Relaxed structures: Pm-3m TbHg(110) on Cc Cu2SiS3(010)

2 cells of TbHg(110) on 1 of Cu2SiS3(010), with [1-1-1] along [001]; the film is strained by −0.5% and −2.6% in the plane and +1.3% along its normal. The learned potential PET-MAD placed the film on the substrate, for up to three pairs of terminations. DFT then relaxed up to 6 Å on each side of the interface, with the rest of the substrate held and the rest of the film rigid, and the same atoms of each slab alone.

The interface (16 Cu, 10 Hg, 24 S, 8 Si and 10 Tb atoms), relaxed in r2SCAN+rVV10:
68
Lattice="6.2664 0 0 -1.9758 5.9656 0 0 0 48" pbc="T T F"
S 0.128 2.326 7.339
S 2.093 5.192 7.472
Cu 5.871 0.334 8.218
Si 1.754 3.282 8.187
Cu -0.787 2.967 9.321
S 3.193 2.322 9.357
Cu 1.22 5.957 9.447
S -0.974 5.27 9.623
Si 0.097 0.13 11.313
S 0.008 2.228 11.349
Cu 2.164 2.993 11.262
S 2.293 5.309 11.419
S -0.844 5.3 13.108
Si 3.219 0.141 13.206
S 3.131 2.234 13.201
Cu -0.987 2.99 13.237
S 2.131 5.275 14.911
Cu 6.254 0.014 14.978
Cu 2.132 2.997 15.092
S -0.014 2.292 15.159
Cu 3.134 0.007 16.833
Si -0.903 3.124 16.865
S -0.99 5.216 16.87
S 3.277 2.317 16.963
S 0.144 2.317 18.641
Si 2.231 3.124 18.739
S 2.143 5.216 18.734
Cu 0.001 0.007 18.771
S 3.119 2.292 20.445
Cu 5.266 2.997 20.511
Cu 3.12 0.014 20.626
S -1.002 5.275 20.693
Si 0.085 0.141 22.398
S -0.002 2.234 22.403
Cu 2.146 2.99 22.367
S 2.289 5.3 22.497
S 3.13 2.23 24.244
Cu 5.242 3.03 24.249
S -0.849 5.306 24.177
Si 3.223 0.14 24.3
S 2.115 5.287 26.046
Cu -0.009 0.035 26.055
S -0.002 2.304 26.091
Cu 2.136 3.003 26.128
S -1.015 5.163 27.929
S 3.255 2.373 27.977
Si -0.658 2.805 28.045
Cu 1.232 5.959 28.104
Tb 1.3 1.373 29.837
Tb 3.625 4.228 29.958
Hg 4.503 1.083 30.42
Hg 0.598 4.374 30.417
Hg 2.57 2.659 32.628
Hg -1.497 5.713 32.643
Tb -0.568 2.717 32.781
Tb 1.626 5.665 32.862
Tb 1.469 1.246 35.378
Hg 4.602 1.246 35.378
Hg 0.481 4.229 35.378
Tb 3.614 4.229 35.378
Tb -0.592 2.735 37.997
Tb 1.553 5.718 37.997
Hg 2.551 2.742 38.069
Hg -1.57 5.725 38.069
Tb 1.469 1.249 40.687
Hg 4.603 1.25 40.662
Hg 0.482 4.233 40.662
Tb 3.614 4.232 40.687

The slab of Cc Cu2SiS3(010) alone (16 Cu, 24 S and 8 Si atoms), relaxed in r2SCAN+rVV10:
48
Lattice="6.2664 0 0 -1.9758 5.9656 0 0 0 34.56" pbc="T T F"
S 0.128 2.326 6.814
S 2.093 5.192 6.946
Cu 5.871 0.334 7.692
Si 1.754 3.282 7.66
S 3.193 2.322 8.831
Cu -0.787 2.967 8.795
Cu 1.22 5.957 8.921
S -0.974 5.27 9.097
Cu 2.164 2.993 10.736
Si 0.097 0.13 10.787
S 0.008 2.228 10.823
S 2.293 5.309 10.893
S -0.844 5.3 12.582
Si 3.219 0.141 12.68
S 3.131 2.234 12.675
Cu -0.987 2.99 12.711
S 2.131 5.275 14.385
Cu 6.254 0.014 14.452
S -0.014 2.292 14.633
Cu 2.132 2.997 14.566
Cu 3.134 0.007 16.307
Si -0.903 3.124 16.339
S -0.99 5.216 16.344
S 3.277 2.317 16.437
S 0.144 2.317 18.115
Cu 0.001 0.007 18.245
Si 2.231 3.124 18.213
S 2.143 5.216 18.208
S 3.119 2.292 19.919
Cu 5.266 2.997 19.985
Cu 3.12 0.014 20.1
S -1.002 5.275 20.167
Cu 2.146 2.99 21.841
Si 0.085 0.141 21.872
S -0.002 2.234 21.877
S 2.289 5.3 21.97
Si 3.228 0.133 23.746
S 3.135 2.23 23.735
S -0.845 5.308 23.658
Cu -0.967 2.971 23.824
S 2.148 5.276 25.448
Cu 0.038 0.025 25.63
S 0.079 2.327 25.736
Cu 2.364 2.993 25.781
Cu 2.728 0.299 26.892
Si 4.861 3.278 26.87
S -1.077 5.196 27.6
S 3.25 2.3 27.749

The strained slab of Pm-3m TbHg(110) alone (10 Hg and 10 Tb atoms), relaxed in r2SCAN+rVV10:
20
Lattice="6.2664 0 0 -1.9758 5.9656 0 0 0 24" pbc="T T F"
Tb 1.427 1.275 6.718
Tb 3.587 4.247 6.718
Hg 4.56 1.258 6.89
Hg 0.456 4.265 6.891
Hg 2.506 2.76 9.283
Hg -1.615 5.742 9.282
Tb -0.627 2.76 9.438
Tb 1.518 5.743 9.433
Tb 1.432 1.269 12.016
Hg 4.565 1.269 12.016
Hg 0.444 4.252 12.016
Tb 3.578 4.252 12.016
Tb -0.629 2.757 14.635
Tb 1.516 5.74 14.635
Hg 2.514 2.764 14.707
Hg -1.607 5.747 14.707
Tb 1.432 1.272 17.325
Hg 4.567 1.272 17.3
Hg 0.445 4.255 17.3
Tb 3.578 4.254 17.325
